Relaxed point defects in TbCuSi (P63/mmc)

Each is one defect in a periodic cell, named by the atoms that it adds and removes. Nearby atoms may have rearranged, and its site needn't be the most stable one. Unless it was free, the lattice is the bulk crystal's, which may come from another functional.

One interstitial N atom (Cu6NSi6Tb6), relaxed in r2SCAN with the lattice free:
19
Lattice="-6.1303 -3.5394 0 6.1303 -3.5394 0 0 -0.0001 7.8685" pbc="T T T"
Tb 0.01 -7.024 0.014
Tb -2.055 -3.485 0.014
Tb 2.043 -3.466 0.014
Si -2.01 -5.858 1.807
Si 2.043 -5.799 1.807
Si -0.035 -2.319 1.807
Cu -4.088 -4.659 2.017
Cu -0.001 -4.659 2.015
Cu 4.086 -4.659 2.015
Tb -6.061 -3.519 3.919
Tb -2.114 -3.519 3.919
Tb 2.043 -3.398 3.919
N -4.088 -4.659 4.175
Si -0.001 -4.659 5.793
Si 4.086 -4.659 5.793
Si -4.088 -4.659 5.976
Cu -2.014 -5.856 6.069
Cu 2.043 -5.804 6.069
Cu -0.031 -2.316 6.069
